Relaxed structures from a DFT study of P on Si's site in HfSiO4 (I41/amd)

They can include metastable forms and reference structures, such as a clean host or a free molecule. Learned potentials proposed many of the starting structures, and made any amorphous part.

A periodic cell (Hf30O120PSi29, charge -5), relaxed in HSE06:
180
Lattice="9.8718 3.2906 8.9562 3.2906 -9.8718 -8.9562 -3.2906 9.8718 -8.9562" pbc="T T T"
O -0.015 0.424 -16.736
Si 0.001 1.641 -15.674
O 1.203 -1.631 -15.282
O 1.212 1.672 -14.597
Hf 3.296 1.626 -14.192
O 3.268 -0.407 -13.757
O -0.04 3.723 -13.099
Si 3.324 -1.637 -12.715
Hf -0.013 1.654 -12.692
O 2.081 -4.935 -12.274
O 2.065 1.665 -12.265
O 4.486 1.655 -12.269
O 2.097 -1.647 -11.64
O 4.509 -1.584 -11.615
Si 3.298 -4.935 -11.201
Si 3.279 1.655 -11.193
Hf -0.055 4.936 -11.218
O 0.025 0.44 -10.781
O 6.562 0.451 -10.778
O -0.031 2.85 -10.782
O 6.49 2.9 -10.719
O 3.315 -6.155 -10.139
O 3.33 -3.712 -10.145
O 3.275 0.441 -10.122
O 3.294 2.86 -10.115
Hf 3.299 -8.228 -9.706
Hf 3.324 -1.646 -9.727
Si 0 1.645 -9.699
Si 6.565 1.639 -9.696
Hf 3.256 4.959 -9.701
O 1.234 -1.633 -9.323
O 5.348 -1.645 -9.257
O -1.228 4.926 -9.273
O 1.17 4.875 -9.332
O 5.361 4.993 -9.265
O -1.252 8.2 -8.683
O 5.372 -4.986 -8.578
O 5.359 1.617 -8.608
O 1.221 1.663 -8.638
O 7.783 1.658 -8.622
Hf 3.269 -4.957 -8.205
Si 6.57 -1.644 -8.207
Hf 3.291 1.645 -8.204
Si -0.006 4.908 -8.216
Si 6.59 4.943 -8.205
O 3.076 6.029 -7.878
O 3.337 -7.056 -7.833
O 3.293 -2.864 -7.791
O 3.294 -0.435 -7.803
O 3.315 3.679 -7.767
O 6.568 3.702 -7.164
O 6.574 -2.859 -7.119
O 6.57 -0.434 -7.114
O 0 3.697 -7.137
O 0.006 6.112 -7.139
O 6.692 6.119 -7.122
Hf 0.147 8.22 -6.769
Hf 6.572 -4.937 -6.701
Si 3.299 -1.645 -6.723
Hf 0.004 1.612 -6.696
Hf 6.578 1.653 -6.714
Si 3.273 4.928 -6.714
O 4.548 7.62 -6.619
O 2.168 -5.125 -6.433
O 2 8.326 -6.424
O 4.54 -4.938 -6.259
O 2.086 1.643 -6.305
O 4.504 1.627 -6.292
O 8.644 1.655 -6.291
O 4.523 -1.646 -5.656
O 4.506 4.922 -5.664
O 2.117 -1.6 -5.632
O 8.657 -1.632 -5.639
O 2.072 4.904 -5.631
O 8.674 4.907 -5.632
Si 3.254 -4.955 -5.256
Hf 6.576 -1.639 -5.207
Si 3.291 1.649 -5.215
Si 9.886 1.664 -5.249
Hf 0.02 4.946 -5.227
Hf 6.569 4.99 -5.228
O 6.592 -6.15 -4.803
O 6.598 -3.72 -4.793
O 0.019 0.44 -4.831
O 6.581 0.44 -4.8
O -0.009 2.86 -4.8
O 6.581 2.863 -4.819
O 0.011 7.005 -4.805
P 5.09 9.457 -4.762
O 6.682 6.944 -4.732
O 3.339 -3.738 -4.179
O 9.877 -3.676 -4.156
O 3.301 0.421 -4.158
O 9.873 0.451 -4.176
O 9.892 2.867 -4.156
O 3.286 2.84 -4.134
O 3.572 9.592 -4.133
O 3.284 6.973 -3.967
Hf 3.262 -1.663 -3.756
Si 6.551 8.3 -3.77
Si 6.573 -4.938 -3.724
Hf 9.87 -1.616 -3.733
Si -0.007 1.629 -3.742
Si 6.587 1.663 -3.733
Hf 3.3 5.078 -3.715
O 1.168 -1.652 -3.304
O 5.361 -1.651 -3.32
O 7.783 -1.622 -3.313
O 1.209 4.922 -3.32
O 5.38 4.92 -3.291
O 7.812 4.885 -3.294
O 5.352 -4.959 -2.668
O 1.202 1.629 -2.659
O 5.373 1.66 -2.664
O 7.812 1.664 -2.677
O 7.784 -4.927 -2.649
O 7.77 8.269 -2.613
O 5.439 7.966 -2.483
Hf 3.348 8.138 -2.369
Hf 3.297 1.654 -2.265
Hf 9.895 1.658 -2.262
Hf 9.855 -4.895 -2.219
Si 6.569 -1.636 -2.212
Si 6.593 4.912 -2.227
O 3.246 -2.868 -1.874
O 3.247 -0.44 -1.865
O 9.928 -0.404 -1.892
O 9.864 -2.822 -1.844
O 3.293 3.692 -1.78
O 3.268 6.131 -1.698
O 6.587 -2.885 -1.202
O 6.552 -0.382 -1.214
O 6.582 3.691 -1.164
O 6.51 10.32 -1.171
O 6.646 6.087 -1.107
Si 3.253 -1.657 -0.79
Si 9.894 -1.589 -0.768
Hf 6.558 8.206 -0.76
Hf 6.598 1.606 -0.727
Si 3.287 4.888 -0.701
O 8.688 1.677 -0.365
O 11.081 -4.942 -0.348
O 2.084 1.644 -0.343
O 4.506 1.616 -0.331
O 4.514 8.235 -0.266
O 4.472 -1.681 0.231
O 11.154 -1.633 0.218
O 8.673 -1.471 0.225
O 8.668 4.912 0.339
O 4.509 4.907 0.365
Si 3.291 1.644 0.737
Si 9.897 1.663 0.721
Hf 6.585 4.928 0.748
Hf 6.598 11.511 0.754
Hf 6.592 -1.702 1.001
O 6.514 2.88 1.14
O 6.686 0.481 1.208
O 6.581 7.005 1.189
O 6.577 9.446 1.177
O 3.251 0.447 1.813
O 9.912 0.46 1.777
O 3.299 2.857 1.817
O 9.899 2.889 1.767
Si 6.581 8.233 2.241
Hf 9.709 -1.629 2.315
Si 6.579 1.705 2.262
O 5.366 4.952 2.674
O 7.787 4.951 2.667
O 5.345 1.664 3.318
O 7.745 1.998 3.328
O 7.794 8.235 3.316
Hf 9.853 1.515 3.745
Si 6.576 4.972 3.743
O 10.628 -0.54 4.008
O 6.52 3.808 4.864
Hf 6.575 1.733 5.271
O 8.583 1.951 5.774
O 8.653 4.947 6.298
Si 9.835 1.687 6.736
O 9.926 2.874 7.843

A periodic cell (Hf30O120PSi29, charge -3), relaxed in HSE06:
180
Lattice="9.8718 3.2906 8.9562 3.2906 -9.8718 -8.9562 -3.2906 9.8718 -8.9562" pbc="T T T"
O -0.009 0.441 -16.758
Si 0.003 1.649 -15.675
O 1.14 -1.578 -15.309
O 1.215 1.652 -14.597
Hf 3.304 1.663 -14.169
O 3.247 -0.385 -13.762
O -0.008 3.719 -13.109
Si 3.176 -1.602 -12.695
Hf 0 1.65 -12.689
O 2.112 -4.936 -12.273
O 2.066 1.662 -12.255
O 4.483 1.67 -12.264
O 4.414 -1.693 -11.65
O 2.024 -1.535 -11.56
Si 3.3 -4.931 -11.182
Si 3.284 1.655 -11.181
Hf -0.01 4.931 -11.199
O -0.007 0.44 -10.767
O -0.007 2.857 -10.775
O 6.593 2.858 -10.76
O 6.553 0.422 -10.673
O 3.309 -6.147 -10.11
O 3.272 -3.716 -10.109
O 3.302 0.449 -10.104
O 3.28 2.863 -10.106
Hf 3.287 -8.221 -9.706
Hf 3.294 -1.627 -9.699
Si 0.001 1.651 -9.691
Si 6.567 1.668 -9.672
Hf 3.304 4.946 -9.692
O 5.348 -1.651 -9.304
O 1.208 -1.634 -9.266
O -1.229 4.939 -9.301
O 1.191 4.926 -9.308
O 5.408 4.905 -9.333
O 5.373 -4.915 -8.623
O 1.212 1.66 -8.616
O 5.359 1.693 -8.59
O 7.786 1.667 -8.603
O -1.218 8.224 -8.644
Hf 3.272 -4.923 -8.194
Si 6.572 -1.637 -8.248
Hf 3.284 1.718 -8.18
Si -0.016 4.928 -8.224
Si 6.588 4.922 -8.225
O 3.386 6.091 -7.956
O 3.31 -7.013 -7.794
O 3.29 -2.844 -7.792
O 3.293 -0.412 -7.783
O 3.299 3.769 -7.781
O -0.016 3.725 -7.151
O 6.585 6.13 -7.156
O 0.004 6.158 -7.165
O 6.575 -2.844 -7.147
O 6.561 -0.428 -7.149
O 6.599 3.716 -7.138
Hf 6.58 -4.917 -6.723
Si 3.288 -1.631 -6.718
Hf 0 1.674 -6.688
Hf 6.563 1.651 -6.708
Hf -0.077 8.253 -6.736
Si 3.248 5.043 -6.636
O 4.546 8.178 -6.5
O 2.088 -4.94 -6.318
O 4.513 -4.931 -6.292
O 2.077 1.603 -6.276
O 4.495 1.646 -6.277
O 8.624 1.643 -6.294
O 1.98 8.133 -6.27
O 8.668 -1.64 -5.667
O 2.078 -1.653 -5.639
O 4.504 -1.655 -5.643
O 2.139 4.325 -5.558
O 4.544 4.868 -5.612
O 8.666 4.933 -5.643
P 2.243 6.736 -5.524
Si 3.278 -4.942 -5.237
Hf 6.595 -1.639 -5.239
Si 3.287 1.611 -5.202
Si 9.842 1.659 -5.23
Hf 6.564 4.943 -5.236
Hf 0.154 5.035 -5.207
O 6.572 -6.132 -4.819
O 6.586 -3.713 -4.817
O 0.003 0.422 -4.795
O 6.57 0.434 -4.807
O -0.025 2.848 -4.809
O 6.581 2.852 -4.798
O 6.583 6.993 -4.814
O -0.41 7.102 -4.802
O 3.286 -3.735 -4.15
O 9.873 -3.721 -4.175
O 3.282 0.376 -4.151
O 9.848 0.451 -4.16
O 9.86 2.87 -4.152
O 3.111 6.853 -4.163
O 3.385 2.738 -4.041
O 3.264 9.475 -3.998
Hf 9.922 -1.645 -3.775
Si 6.557 8.214 -3.754
Si 6.574 -4.926 -3.736
Hf 3.303 -1.671 -3.733
Si 0.003 1.649 -3.735
Si 6.578 1.641 -3.723
Hf 3.341 4.795 -3.668
Hf 3.288 11.379 -3.707
O 1.227 -1.659 -3.306
O 5.387 -1.634 -3.331
O 7.817 -1.626 -3.341
O 1.245 4.935 -3.269
O 5.4 4.894 -3.288
O 7.813 4.929 -3.305
O 5.352 -4.94 -2.68
O 7.794 -4.939 -2.677
O 1.22 1.639 -2.655
O 7.795 1.655 -2.658
O 5.363 8.173 -2.662
O 7.779 8.225 -2.673
O 5.381 1.616 -2.631
Hf 3.245 8.28 -2.432
Hf 9.874 -4.963 -2.269
Si 6.608 -1.638 -2.25
Hf 3.3 1.598 -2.213
Hf 9.857 1.648 -2.227
Si 6.611 4.916 -2.222
O 9.932 -2.865 -1.878
O 9.941 -0.426 -1.87
O 3.306 -2.868 -1.82
O 3.305 -0.457 -1.819
O 3.302 3.689 -1.768
O 3.337 6.127 -1.84
O 6.591 -2.87 -1.225
O 6.605 -0.418 -1.187
O 6.602 6.129 -1.152
O 6.57 10.301 -1.164
O 6.6 3.707 -1.144
Si 9.933 -1.651 -0.809
Hf 6.547 8.214 -0.762
Si 3.321 -1.662 -0.732
Hf 6.58 1.615 -0.726
Si 3.299 4.956 -0.741
O 11.106 -4.94 -0.33
O 2.077 1.627 -0.324
O 4.498 1.637 -0.319
O 8.661 1.643 -0.328
O 4.523 8.23 -0.313
O 8.686 -1.629 0.189
O 11.112 -1.654 0.292
O 4.509 4.937 0.342
O 8.66 4.937 0.336
O 4.509 -1.633 0.351
Hf 6.559 11.518 0.737
Hf 6.683 -1.667 0.83
Si 3.286 1.654 0.753
Si 9.869 1.659 0.759
Hf 6.588 4.924 0.76
O 6.55 0.439 1.154
O 6.58 2.847 1.181
O 6.598 7.011 1.16
O 6.594 9.445 1.158
O 3.276 0.446 1.826
O 9.87 0.446 1.822
O 3.286 2.871 1.816
O 9.86 2.873 1.83
Hf 9.738 -1.653 2.201
Si 6.612 8.229 2.234
Si 6.576 1.621 2.258
O 7.786 4.919 2.648
O 5.368 4.932 2.654
O 5.351 1.644 3.313
O 7.796 1.633 3.315
O 7.811 8.239 3.313
Hf 9.857 1.628 3.732
Si 6.58 4.917 3.735
O 9.861 -0.435 4.146
O 6.586 3.724 4.814
O 8.673 1.642 5.645
O 8.674 4.931 6.311
Si 9.879 1.64 6.715
O 9.879 2.852 7.794

A periodic cell (Hf30O120PSi29, charge -2, net moment 1 μB), relaxed in HSE06:
180
Lattice="9.8718 3.2906 8.9562 3.2906 -9.8718 -8.9562 -3.2906 9.8718 -8.9562" pbc="T T T"
O 0.011 0.434 -16.744
Si 0.009 1.646 -15.668
O 1.247 -1.647 -15.259
O 1.221 1.64 -14.59
Hf 3.309 1.641 -14.166
O 3.31 -0.441 -13.77
O -0.009 3.723 -13.112
Si 3.289 -1.643 -12.682
Hf -0.003 1.647 -12.691
O 2.078 -4.936 -12.278
O 2.07 1.655 -12.257
O 4.483 1.664 -12.256
O 2.051 -1.632 -11.633
O 4.433 -1.595 -11.546
Si 3.271 -4.948 -11.18
Si 3.281 1.659 -11.174
Hf -0.015 4.936 -11.2
O 0.001 0.438 -10.779
O -0.014 2.857 -10.783
O 6.56 0.442 -10.665
O 6.595 2.871 -10.748
O 3.269 -6.153 -10.096
O 3.283 -3.724 -10.117
O 3.274 0.464 -10.087
O 3.282 2.875 -10.095
Hf 3.285 -8.231 -9.695
Hf 3.295 -1.609 -9.692
Si 0.003 1.65 -9.701
Si 6.581 1.683 -9.657
Hf 3.288 4.948 -9.683
O 1.205 -1.628 -9.302
O 5.348 -1.642 -9.265
O -1.227 4.943 -9.296
O 1.185 4.921 -9.307
O 5.389 4.924 -9.318
O 5.371 -4.939 -8.609
O 1.208 1.674 -8.617
O 5.37 1.707 -8.576
O 7.803 1.671 -8.591
O -1.201 8.213 -8.626
Hf 3.291 -4.923 -8.202
Si 6.582 -1.639 -8.229
Hf 3.292 1.762 -8.164
Si -0.012 4.928 -8.216
Si 6.581 4.928 -8.223
O 3.296 6.168 -7.963
O 3.305 -7.013 -7.785
O 3.273 -2.836 -7.796
O 3.276 -0.39 -7.778
O 3.301 3.84 -7.744
O 6.539 6.142 -7.153
O 6.584 -2.853 -7.14
O 6.58 -0.428 -7.138
O -0.037 3.714 -7.142
O 6.618 3.726 -7.135
O 0.017 6.136 -7.133
Hf 6.583 -4.936 -6.713
Si 3.278 -1.617 -6.725
Hf -0.005 1.645 -6.716
Hf 6.592 1.656 -6.705
Hf 0.086 8.208 -6.695
Si 3.326 5.183 -6.622
O 2.081 -4.935 -6.318
O 4.503 -4.927 -6.296
O 8.685 1.646 -6.303
O 2.074 1.669 -6.288
O 4.505 1.665 -6.269
O 2.167 8.072 -6.295
O 4.496 -1.644 -5.654
O 8.663 -1.644 -5.663
O 2.072 -1.641 -5.639
O 4.543 4.736 -5.589
O 2.05 4.835 -5.621
O 8.666 4.941 -5.64
P 3.441 7.352 -5.518
Hf 6.581 -1.643 -5.254
Si 3.279 -4.936 -5.232
Si 3.284 1.647 -5.209
Si 9.901 1.649 -5.234
Hf 0.027 4.918 -5.214
Hf 6.561 4.927 -5.225
O 6.558 7.011 -4.851
O 6.572 -6.144 -4.816
O 6.578 -3.721 -4.815
O 0.008 0.42 -4.808
O 6.585 0.434 -4.812
O -0.024 2.835 -4.811
O 6.617 2.85 -4.804
O 0.009 7.004 -4.79
O 3.28 -3.725 -4.154
O 9.873 -3.724 -4.177
O 3.284 0.414 -4.154
O 9.876 0.436 -4.164
O 9.878 2.862 -4.155
O 3.259 2.812 -4.089
O 2.873 6.909 -4.013
O 3.28 9.464 -3.981
Hf 9.886 -1.651 -3.766
Si 6.547 8.215 -3.763
Si 6.571 -4.934 -3.733
Hf 3.287 -1.651 -3.744
Si -0.003 1.629 -3.729
Si 6.588 1.641 -3.731
Hf 3.261 4.884 -3.67
Hf 3.287 11.374 -3.702
O 5.37 -1.626 -3.356
O 7.804 -1.626 -3.354
O 1.218 -1.656 -3.311
O 1.188 4.84 -3.285
O 5.365 4.944 -3.291
O 7.791 4.937 -3.314
O 5.349 -4.943 -2.673
O 7.788 -4.935 -2.671
O 7.798 1.646 -2.657
O 5.368 1.651 -2.663
O 5.363 8.169 -2.661
O 7.776 8.223 -2.687
O 1.206 1.63 -2.645
Hf 9.866 -4.966 -2.268
Si 6.586 -1.629 -2.288
Hf 9.876 1.646 -2.251
Hf 3.248 8.284 -2.348
Hf 3.285 1.629 -2.229
Si 6.584 4.938 -2.233
O 9.923 -2.867 -1.88
O 9.925 -0.431 -1.871
O 3.304 -2.858 -1.827
O 3.295 -0.442 -1.826
O 3.284 3.703 -1.784
O 3.307 6.134 -1.799
O 6.573 -2.848 -1.243
O 6.579 -0.409 -1.22
O 6.583 3.722 -1.158
O 6.577 10.3 -1.164
O 6.599 6.138 -1.148
Si 9.923 -1.654 -0.813
Hf 6.554 8.218 -0.766
Si 3.297 -1.65 -0.743
Hf 6.576 1.654 -0.744
Si 3.295 4.94 -0.729
O 11.098 -4.928 -0.324
O 2.077 1.625 -0.319
O 4.494 1.648 -0.336
O 8.657 1.642 -0.337
O 4.519 8.231 -0.316
O 8.682 -1.638 0.19
O 11.099 -1.654 0.305
O 4.509 -1.626 0.331
O 4.506 4.921 0.349
O 8.66 4.923 0.328
Hf 6.62 -1.612 0.666
Si 9.873 1.656 0.735
Si 3.293 1.634 0.754
Hf 6.584 4.928 0.756
Hf 6.601 11.512 0.754
O 6.531 0.46 1.111
O 6.581 2.856 1.174
O 6.59 7.007 1.161
O 6.594 9.438 1.157
O 3.312 0.421 1.828
O 9.896 0.441 1.799
O 3.287 2.849 1.827
O 9.869 2.863 1.815
Hf 9.836 -1.638 2.174
Si 6.573 1.622 2.243
Si 6.591 8.224 2.226
O 7.811 -1.562 2.372
O 7.79 4.92 2.647
O 5.369 4.928 2.654
O 5.361 1.632 3.314
O 7.801 1.617 3.293
O 7.799 8.228 3.307
Hf 9.853 1.628 3.728
Si 6.581 4.911 3.734
O 9.854 -0.44 4.123
O 6.585 3.717 4.813
O 8.672 1.644 5.641
O 8.664 4.924 6.306
Si 9.875 1.64 6.718
O 9.882 2.849 7.8

A periodic cell (Hf30O120PSi29, charge +1), relaxed in HSE06:
180
Lattice="9.8718 3.2906 8.9562 3.2906 -9.8718 -8.9562 -3.2906 9.8718 -8.9562" pbc="T T T"
O -0.002 0.433 -16.753
Si 0 1.645 -15.676
O 1.201 -1.646 -15.256
O 1.211 1.643 -14.598
Hf 3.285 1.65 -14.181
O 3.288 -0.438 -13.766
O 0.005 3.724 -13.103
Si 3.294 -1.646 -12.683
Hf 0 1.645 -12.687
O 2.081 -4.935 -12.271
O 2.083 1.644 -12.276
O 4.508 1.638 -12.278
O 2.087 -1.647 -11.603
O 4.524 -1.646 -11.625
Si 3.295 -4.934 -11.198
Si 3.294 1.641 -11.199
Hf 0.002 4.934 -11.192
O 0 0.433 -10.78
O 6.579 0.435 -10.818
O 0 2.857 -10.78
O 6.578 2.859 -10.791
O 3.296 -6.145 -10.12
O 3.297 -3.722 -10.121
O 3.294 0.429 -10.122
O 3.294 2.853 -10.122
Hf 3.291 -8.226 -9.703
Hf 3.281 -1.646 -9.697
Si 0 1.645 -9.703
Si 6.576 1.641 -9.719
Hf 3.291 4.927 -9.708
O 1.208 -1.648 -9.283
O 5.376 -1.646 -9.29
O -1.208 4.939 -9.283
O 1.216 4.939 -9.284
O 5.367 4.943 -9.284
O 5.377 -4.926 -8.64
O 1.212 1.645 -8.625
O 5.367 1.636 -8.639
O 7.786 1.635 -8.64
O -1.213 8.224 -8.614
Hf 3.305 -4.936 -8.219
Si 6.581 -1.645 -8.201
Hf 3.289 1.643 -8.213
Si 0.005 4.939 -8.206
Si 6.58 4.941 -8.208
O 3.293 -7.014 -7.797
O 3.292 -2.858 -7.796
O 3.291 -0.437 -7.797
O 3.292 3.732 -7.802
O 3.291 6.169 -7.781
O 6.583 -2.858 -7.131
O 6.58 -0.433 -7.131
O 0.002 3.728 -7.129
O 6.58 3.726 -7.134
O 0.008 6.153 -7.127
O 6.576 6.153 -7.127
Hf 6.586 -4.936 -6.722
Si 3.291 -1.647 -6.716
Hf 0 1.645 -6.718
Hf 6.576 1.646 -6.722
Si 3.291 4.939 -6.722
Hf -0.05 8.226 -6.699
O 2.089 -4.935 -6.299
O 4.508 -4.936 -6.307
O 2.079 1.641 -6.303
O 4.501 1.642 -6.307
O 8.654 1.645 -6.307
O 2.118 8.227 -6.215
O 4.463 8.226 -6.215
O 2.079 -1.65 -5.639
O 4.502 -1.647 -5.639
O 8.661 -1.644 -5.639
O 2.083 4.933 -5.639
O 4.5 4.933 -5.639
O 8.66 4.939 -5.642
Si 3.305 -4.936 -5.221
Hf 6.581 -1.645 -5.225
Si 3.29 1.631 -5.228
Si 9.858 1.646 -5.221
Hf -0.005 4.93 -5.225
Hf 6.587 4.931 -5.225
P 3.291 8.227 -5.225
O 6.586 -6.147 -4.81
O 6.583 -3.725 -4.811
O -0.003 0.434 -4.807
O 6.579 0.434 -4.811
O 0.003 2.857 -4.808
O 6.577 2.857 -4.81
O -0.002 7.017 -4.81
O 6.584 7.019 -4.81
O 3.291 7.054 -4.234
O 3.291 9.399 -4.234
O 3.294 -3.726 -4.143
O 9.872 -3.718 -4.142
O 3.291 0.428 -4.142
O 9.869 0.435 -4.143
O 3.292 2.847 -4.15
O 9.867 2.857 -4.147
Hf 3.291 4.886 -3.75
Si 6.583 -4.935 -3.733
Hf 3.29 -1.65 -3.727
Hf 9.872 -1.64 -3.727
Si 0 1.645 -3.73
Si 6.579 1.644 -3.733
Si 6.578 8.227 -3.727
O 1.21 -1.647 -3.315
O 5.369 -1.647 -3.318
O 7.794 -1.644 -3.318
O 1.218 4.942 -3.322
O 5.364 4.943 -3.322
O 7.789 4.938 -3.32
O 5.373 -4.936 -2.653
O 7.794 -4.934 -2.653
O 1.213 1.643 -2.653
O 5.368 1.644 -2.653
O 7.79 1.645 -2.653
O 5.348 8.227 -2.668
O 7.785 8.228 -2.647
Hf 9.872 -4.922 -2.231
Si 6.581 -1.645 -2.249
Hf 3.29 1.631 -2.231
Hf 9.87 1.647 -2.236
Si 6.578 4.94 -2.243
Hf 3.291 8.226 -2.192
O 3.293 6.146 -1.861
O 3.3 -2.859 -1.81
O 9.862 -2.85 -1.809
O 3.301 -0.441 -1.809
O 9.863 -0.431 -1.81
O 3.294 3.723 -1.835
O 6.582 -2.851 -1.159
O 6.58 -0.44 -1.159
O 6.578 3.728 -1.166
O 6.578 6.152 -1.166
O 6.575 10.303 -1.165
Hf 6.581 1.654 -0.752
Si 3.296 4.94 -0.763
Si 3.295 -1.651 -0.73
Si 9.868 -1.64 -0.73
Hf 6.59 8.227 -0.741
O 11.081 -4.93 -0.33
O 2.081 1.64 -0.33
O 4.505 1.639 -0.328
O 8.656 1.642 -0.328
O 4.496 8.228 -0.334
O 11.085 -1.642 0.342
O 4.505 4.945 0.317
O 8.66 4.936 0.331
O 4.501 -1.647 0.368
O 8.662 -1.643 0.368
Hf 6.581 -1.645 0.698
Si 3.292 1.64 0.749
Si 9.867 1.642 0.75
Hf 6.583 4.938 0.743
Hf 6.567 11.518 0.738
O 6.581 0.412 1.175
O 6.58 2.849 1.154
O 6.581 7.018 1.159
O 6.58 9.439 1.16
O 3.296 0.428 1.829
O 9.864 0.428 1.829
O 3.292 2.855 1.822
O 9.87 2.853 1.827
Si 6.581 1.642 2.234
Si 6.58 8.229 2.24
Hf 9.922 -1.645 2.257
O 5.371 4.939 2.65
O 7.793 4.94 2.654
O 5.372 1.648 3.317
O 7.789 1.648 3.317
O 7.793 8.231 3.317
Hf 9.877 1.651 3.732
Si 6.582 4.95 3.728
O 9.874 -0.436 4.146
O 6.58 3.735 4.806
Hf 6.581 1.695 5.206
O 8.654 1.64 5.634
O 8.659 4.938 6.303
Si 9.867 1.644 6.714
O 9.866 2.855 7.793

A periodic cell (Hf30O120PSi29, charge +1), relaxed in HSE06:
180
Lattice="9.8718 3.2906 8.9562 3.2906 -9.8718 -8.9562 -3.2906 9.8718 -8.9562" pbc="T T T"
O -0.003 0.433 -16.753
Si 0 1.645 -15.676
O 1.201 -1.646 -15.256
O 1.211 1.643 -14.598
Hf 3.284 1.65 -14.181
O 3.287 -0.437 -13.767
O 0.004 3.724 -13.103
Si 3.293 -1.646 -12.684
Hf 0 1.645 -12.688
O 2.08 -4.935 -12.272
O 2.082 1.644 -12.277
O 4.507 1.638 -12.279
O 2.087 -1.647 -11.604
O 4.523 -1.646 -11.625
Si 3.295 -4.934 -11.198
Si 3.293 1.641 -11.2
Hf 0.002 4.934 -11.192
O 0 0.434 -10.781
O 6.579 0.435 -10.818
O 0 2.857 -10.781
O 6.578 2.859 -10.792
O 3.296 -6.145 -10.12
O 3.297 -3.722 -10.122
O 3.293 0.429 -10.122
O 3.293 2.854 -10.123
Hf 3.29 -8.226 -9.703
Hf 3.281 -1.646 -9.698
Si 0 1.645 -9.703
Si 6.575 1.641 -9.72
Hf 3.291 4.927 -9.709
O 1.208 -1.648 -9.284
O 5.375 -1.646 -9.29
O -1.209 4.939 -9.284
O 1.216 4.939 -9.284
O 5.367 4.943 -9.285
O 5.376 -4.926 -8.64
O 1.211 1.646 -8.626
O 5.367 1.636 -8.639
O 7.785 1.636 -8.64
O -1.214 8.224 -8.614
Hf 3.304 -4.936 -8.219
Si 6.581 -1.645 -8.201
Hf 3.288 1.643 -8.214
Si 0.004 4.939 -8.207
Si 6.579 4.941 -8.208
O 3.292 -7.014 -7.797
O 3.292 -2.858 -7.797
O 3.291 -0.437 -7.797
O 3.292 3.732 -7.803
O 3.291 6.169 -7.781
O 6.582 -2.858 -7.132
O 6.579 -0.432 -7.132
O 0.001 3.728 -7.13
O 6.58 3.726 -7.135
O 0.007 6.153 -7.128
O 6.575 6.154 -7.128
Hf 6.586 -4.936 -6.722
Si 3.291 -1.647 -6.717
Hf 0 1.645 -6.719
Hf 6.576 1.646 -6.722
Si 3.291 4.939 -6.723
Hf -0.05 8.226 -6.699
O 2.089 -4.935 -6.3
O 4.508 -4.936 -6.307
O 2.078 1.641 -6.303
O 4.5 1.642 -6.307
O 8.654 1.645 -6.307
O 2.117 8.227 -6.215
O 4.463 8.227 -6.215
O 2.079 -1.649 -5.64
O 4.501 -1.647 -5.639
O 8.66 -1.643 -5.639
O 2.082 4.933 -5.639
O 4.499 4.934 -5.64
O 8.66 4.939 -5.642
Si 3.304 -4.936 -5.221
Hf 6.581 -1.645 -5.225
Si 3.29 1.631 -5.229
Si 9.857 1.646 -5.221
Hf -0.005 4.93 -5.225
Hf 6.587 4.931 -5.225
P 3.29 8.227 -5.225
O 6.585 -6.147 -4.81
O 6.583 -3.725 -4.811
O -0.003 0.434 -4.808
O 6.579 0.434 -4.811
O 0.002 2.857 -4.808
O 6.576 2.857 -4.811
O -0.003 7.018 -4.811
O 6.584 7.019 -4.811
O 3.291 2.847 -4.15
O 3.29 7.054 -4.235
O 3.29 9.399 -4.235
O 3.293 -3.726 -4.143
O 9.871 -3.718 -4.143
O 3.29 0.428 -4.143
O 9.868 0.436 -4.143
O 9.867 2.857 -4.147
Hf 3.291 4.886 -3.751
Si 6.583 -4.935 -3.733
Hf 3.29 -1.65 -3.728
Hf 9.872 -1.64 -3.728
Si 0 1.645 -3.73
Si 6.579 1.645 -3.733
Si 6.577 8.227 -3.727
O 1.209 -1.646 -3.316
O 5.368 -1.647 -3.318
O 7.793 -1.644 -3.318
O 1.217 4.942 -3.323
O 5.364 4.944 -3.323
O 7.789 4.938 -3.321
O 5.372 -4.935 -2.653
O 7.794 -4.934 -2.653
O 1.212 1.643 -2.653
O 5.368 1.644 -2.653
O 7.789 1.645 -2.653
O 5.348 8.227 -2.669
O 7.784 8.228 -2.647
Hf 9.872 -4.922 -2.231
Si 6.581 -1.645 -2.249
Hf 3.29 1.631 -2.231
Hf 9.869 1.647 -2.236
Si 6.578 4.941 -2.243
Hf 3.29 8.227 -2.192
O 3.292 6.146 -1.862
O 3.299 -2.859 -1.811
O 9.861 -2.85 -1.81
O 3.3 -0.44 -1.81
O 9.862 -0.431 -1.811
O 3.293 3.723 -1.836
O 6.582 -2.85 -1.16
O 6.58 -0.44 -1.16
O 6.578 3.728 -1.167
O 6.578 6.152 -1.166
O 6.574 10.303 -1.165
Hf 6.58 1.655 -0.753
Si 3.295 4.94 -0.763
Si 3.295 -1.65 -0.731
Si 9.867 -1.64 -0.731
Hf 6.59 8.227 -0.741
O 11.081 -4.93 -0.33
O 2.081 1.64 -0.33
O 4.504 1.639 -0.329
O 8.655 1.642 -0.328
O 4.495 8.228 -0.334
O 11.085 -1.642 0.342
O 4.504 4.945 0.317
O 8.659 4.936 0.33
O 4.5 -1.647 0.368
O 8.661 -1.643 0.368
Hf 6.581 -1.645 0.698
Si 3.292 1.641 0.748
Si 9.867 1.642 0.749
Hf 6.583 4.938 0.742
Hf 6.567 11.518 0.737
O 6.58 0.412 1.175
O 6.579 2.849 1.153
O 6.58 7.018 1.159
O 6.579 9.439 1.159
O 3.296 0.428 1.828
O 9.864 0.428 1.829
O 3.291 2.855 1.822
O 9.87 2.854 1.826
Si 6.58 1.642 2.233
Si 6.58 8.229 2.239
Hf 9.921 -1.644 2.257
O 5.371 4.939 2.649
O 7.793 4.941 2.653
O 5.372 1.648 3.317
O 7.788 1.648 3.317
O 7.792 8.231 3.316
Hf 9.876 1.651 3.731
Si 6.581 4.95 3.727
O 9.874 -0.436 4.146
O 6.58 3.735 4.806
Hf 6.58 1.695 5.205
O 8.654 1.64 5.634
O 8.659 4.938 6.303
Si 9.867 1.644 6.714
O 9.866 2.855 7.792
